Computed properties of CrPd2Zn (Fmmm)

CrPd2Zn was modelled from VPd2Cu (I4/mmm; itself a constructed crystal) by replacing Cu by Zn, then replacing V by Cr.

Method
Structure relaxed by PBEsol in a DFT program. Relaxed separately: the hybrid HSE06, the machine-learned potential MACE-MPA-0 and r2SCAN.

Computing times, on virtual CPUs of a shared AMD EPYC server
Method | k-points | One run
PBEsol | 9×9×7 | 94 s on 1 CPU
r2SCAN | 9×9×7 | 90 s on 1 CPU
HSE06 | 7×7×6 | 56 s on 12 CPUs
MACE-MPA-0 | n/a | under 1 s on 1 CPU
One run is the wall time to compute the 8-atom cell from scratch, at fixed geometry with those k-points, plus any analysis of its bands, orbitals and charges, which differs between methods.

The relaxed crystal lies within 0.1 Å of the higher symmetry I4/mmm. In a test of crystals so near a higher symmetry, about one in twenty had stopped over 1 meV per atom short of its minimum. HSE06 tends to make a metal's bands too wide and its moments too large, so a GGA is often nearer to measurement. The density of states is a broadened average over interpolated bands, and can be 20% or more from the value at the Fermi level itself. Bulk CrPd2Zn was computed with one antiparallel order, which can lower its symmetry. At its relaxed geometry under PBEsol, the parallel order ends about 65 meV per magnetic atom higher, and no other order was tried.

Structure
The crystal is orthorhombic (Fmmm). Its 8-atom cell in POSCAR format:
CrPd2Zn
1.0
-1.9801 1.9801 3.5461
1.9801 -1.9801 3.5461
3.9717 3.9717 0
Cr Zn Pd
2 2 4
Direct
0 0 0
0.5 0.5 0.5
0.5 0.5 0
0 0 0.5
0.5 0 0.25
0 0.5 0.25
0 0.5 0.75
0.5 0 0.75

Stability
At 0 K, PBEsol finds no imaginary vibration at the zone centre.

Properties
Property | PBEsol | HSE06 | MACE-MPA-0 | r2SCAN
Formation energy (eV/atom) | −0.207 | −0.497 | −0.242 | −0.344
Volume per atom (Å³) | 13.94 | 14.81 | 14.89 | 14.45
Bulk modulus (GPa) | 161 | n/a | 146 | 148
Density of states within 0.4 eV of E_F (states/eV per atom) | 0.67 | 0.30 | n/a | 0.51
Shear modulus (GPa) | 66 | n/a | 64 | 57
Debye temperature from elasticity (K) | 360 | n/a | 357 | 336

It has no band gap in PBEsol, and the states at the Fermi level are mainly Cr d and Pd d. It has none in HSE06 either.